Relaxed surfaces of Ba4BiInO8 (Cmmm)

Miller indices refer to the conventional cell with roughly a = 6.0 Å, b = 13.2 Å, c = 6.0 Å. A slab's termination, or an adsorbate's site, needn't be the most stable one. Unless it was free, the lattice is the bulk crystal's, which may come from another functional.

A (010) slab (8 Ba, 2 Bi, 2 In and 16 O atoms), relaxed in PBEsol:
28
Lattice="6.0068 0 0 0 6.0116 0 0 0 26.6514" pbc="T T F"
O 0 0 7.926
O 3.003 3.006 7.927
Ba 3.003 0 8.133
Ba 0 3.006 8.148
Bi 0 0 10.02
O 1.483 1.473 10.018
O 4.524 1.473 10.018
In 3.003 3.006 10.027
O 1.483 4.539 10.018
O 4.524 4.539 10.018
Ba 3.003 0 11.935
Ba 0 3.006 11.98
O 0 0 12.16
O 3.003 3.006 12.168
O 3.003 0 14.491
O 0 3.006 14.483
Ba 0 0 14.717
Ba 3.003 3.006 14.672
Bi 3.003 0 16.632
O 1.52 1.473 16.633
O 4.487 1.473 16.633
In 0 3.006 16.624
O 1.52 4.539 16.633
O 4.487 4.539 16.633
Ba 0 0 18.519
Ba 3.003 3.006 18.503
O 3.003 0 18.726
O 0 3.006 18.724

A (111) slab (12 Ba, 3 Bi, 3 In and 24 O atoms), relaxed in PBEsol with the first 16 atoms held:
42
Lattice="7.2378 0 0 -2.4926 8.1246 0 0 0 27.8629" pbc="T T F"
O 5.362 3.854 11.944
O 4.129 7.947 11.875
Ba 0.481 2.368 12.492
Ba -0.731 6.441 12.504
O 2.808 3.082 13.278
O 1.558 7.143 13.277
O 5.362 1.681 13.919
Bi 4.745 3.676 13.931
O 4.129 5.672 13.944
In 3.499 7.739 13.931
O 0.694 0.21 14.586
O -0.556 4.271 14.585
Ba 2.984 0.912 15.359
Ba 1.772 4.985 15.371
O 4.129 3.499 15.919
O 2.869 7.53 15.988
O 0.813 0.246 7.958
Ba 1.705 2.632 8.672
Ba 0.356 6.915 8.676
O 3.851 3.379 9.528
O 2.629 7.503 9.501
Bi 4.627 8.097 9.777
In 5.786 3.988 9.86
O 0.572 4.644 9.868
O -0.55 2.043 10.006
O 5.355 6.101 9.989
O 1.912 0.551 10.562
Ba 3.001 5.394 11.252
Ba 4.259 1.272 11.362
Ba 5.231 6.081 16.501
Ba 6.49 1.959 16.61
O 0.341 6.802 17.301
O 4.135 1.252 17.874
O 2.802 5.31 17.857
O 1.681 2.708 17.995
In 3.704 3.364 18.003
Bi 2.371 7.38 18.086
O 5.64 3.974 18.335
O 4.369 7.974 18.362
Ba 1.897 0.438 19.187
Ba 0.548 4.72 19.191
O 1.44 7.107 19.905

A (113) slab (24 Ba, 6 Bi, 6 In and 48 O atoms), relaxed in PBEsol:
84
Lattice="7.2378 0 0 -0.24 17.4632 0 0 0 27.0339" pbc="T T F"
O 1.618 14.131 8.058
Ba 1.686 1.998 8.41
Ba 5.244 10.357 8.448
O 3.852 3.272 8.532
O 0.475 4.276 8.722
O 0.201 11.636 8.847
O 0.524 16.811 8.819
In 5.809 3.577 8.898
O 4.335 7.736 8.897
Bi 2.184 12.371 8.866
O 4.269 12.824 8.96
Ba 6.511 14.181 9.39
Ba 2.86 5.623 9.478
O 2.833 10.522 9.587
O 6.51 1.865 9.872
Ba 2.682 15.668 9.962
Ba 6.416 7.013 10.178
O 5.066 16.504 10.529
In 3.443 8.674 10.579
Bi 6.958 17.456 10.59
O 5.428 4.588 10.708
O 1.527 7.749 10.657
O 1.917 13.123 10.772
O 1.881 1.029 10.883
O 5.439 9.671 10.874
Ba 0.556 10.561 11.374
Ba 4.238 1.756 11.49
O 0.503 15.718 11.548
O 4.148 6.974 11.79
Ba 4.093 11.992 11.86
Ba 0.452 3.25 12.025
O 2.784 4.342 12.17
O 6.382 13.011 12.258
O 6.703 0.736 12.516
O 2.969 9.613 12.534
Bi 4.702 5.143 12.611
In 1.044 13.907 12.579
O 6.634 5.955 12.988
O 2.933 14.745 13.086
Ba 1.762 6.97 13.214
Ba 5.261 15.708 13.218
O 5.314 3.321 13.43
O 1.684 12.072 13.604
Ba 5.235 8.424 13.82
Ba 1.497 17.148 13.816
O 4.065 0.648 13.948
O 0.364 9.439 14.046
Bi 2.296 10.251 14.423
In 5.954 1.487 14.455
O 4.028 5.781 14.5
O 0.294 14.657 14.517
O 0.616 2.383 14.776
O 4.214 11.052 14.863
Ba 6.546 12.144 15.009
Ba 2.905 3.402 15.173
O 2.85 8.42 15.244
Ba 2.76 13.638 15.544
O 6.255 17.138 15.486
Ba 6.442 4.833 15.66
O 1.559 5.723 16.16
O 5.117 14.364 16.151
O 5.081 2.27 16.262
O 1.57 10.806 16.326
O 5.471 7.645 16.377
Bi -0.2 15.401 16.444
In 3.555 6.72 16.455
O 1.692 16.353 16.505
Ba 0.582 8.381 16.856
Ba 4.076 17.188 17.072
O 0.488 13.529 17.162
O 4.165 4.872 17.447
Ba 0.487 1.213 17.644
Ba 4.138 9.77 17.556
O 2.729 2.569 18.074
O 2.663 7.658 18.137
In 1.189 11.817 18.136
Bi 4.814 3.022 18.168
O 6.796 3.757 18.187
O 6.233 16.046 18.215
O 6.522 11.118 18.312
O 3.146 12.122 18.502
Ba 1.754 5.037 18.586
Ba 5.311 13.396 18.624
O 5.38 1.263 18.976

A (311) slab (24 Ba, 6 Bi, 6 In and 48 O atoms), relaxed in PBEsol:
84
Lattice="9.4088 0 0 -4.0318 13.4421 0 0 0 27.0718" pbc="T T F"
O -1.616 10.542 8.111
Ba 3.033 12.602 8.425
Ba 0.407 5.728 8.468
O 7.693 4.258 8.587
O 5.284 1.068 8.69
O -3.627 12.567 8.842
In 6.611 2.597 8.919
O 3.263 5.533 8.912
Bi -0.193 9.354 8.902
O 1.199 10.971 8.889
O -1.408 7.601 9.03
Ba -0.846 12.77 9.358
Ba 5.863 6.071 9.493
O 1.308 8.059 9.554
O 7.899 1.294 9.931
Ba 5.969 10.06 10.068
Ba 3.173 3.399 10.176
Bi 0.034 0.036 10.643
O 1.54 1.511 10.607
In 2.775 6.767 10.56
O 4.402 8.143 10.613
O 5.772 3.39 10.696
O -0.732 9.831 10.831
O 1.036 5.333 10.88
O 3.847 11.979 10.908
Ba 2.1 10.178 11.392
Ba -0.547 3.427 11.505
O -2.585 12.188 11.573
O 4.019 5.42 11.813
Ba -0.503 7.424 11.897
Ba 6.165 0.751 12.047
O 6.982 5.726 12.215
O 0.418 12.367 12.299
O 2.108 7.613 12.522
O 8.903 0.718 12.571
Bi 5.526 4.237 12.631
In -1.152 10.965 12.602
O 4.093 2.717 12.998
O -2.687 9.551 13.076
Ba 4.989 7.683 13.176
Ba 2.239 0.97 13.283
O 7.016 3.018 13.442
O 0.279 9.657 13.63
Ba 5.055 11.705 13.789
Ba 2.306 4.993 13.896
O 0.573 3.124 13.995
O 3.202 9.958 14.074
Bi 1.768 8.438 14.441
In 8.446 1.711 14.47
O -1.608 11.958 14.5
O 5.186 5.062 14.55
O 6.877 0.308 14.773
O 0.313 6.949 14.856
Ba 1.129 11.924 15.025
Ba 7.798 5.251 15.175
O 3.275 7.256 15.259
O 0.471 0.487 15.499
Ba -1.567 9.248 15.567
Ba 5.194 2.497 15.679
O 3.447 0.696 16.164
O 8.027 2.844 16.241
O 6.258 7.342 16.192
O 1.523 9.285 16.376
Bi -2.148 12.639 16.429
O 2.892 4.532 16.459
In 4.52 5.909 16.512
O 5.755 11.164 16.465
Ba 4.122 9.276 16.896
Ba 1.326 2.615 17.004
O -0.604 11.381 17.141
O 5.987 4.616 17.518
Ba 1.431 6.604 17.579
Ba 4.108 13.347 17.714
O -0.707 5.074 18.041
O 1.513 0.108 18.23
O 6.095 1.704 18.183
Bi 7.487 3.321 18.169
O 4.032 7.142 18.16
In 0.684 10.078 18.153
O 2.01 11.607 18.382
O -0.399 8.417 18.485
Ba 4.261 0.073 18.647
Ba 6.888 6.947 18.604
O -0.499 2.133 18.961
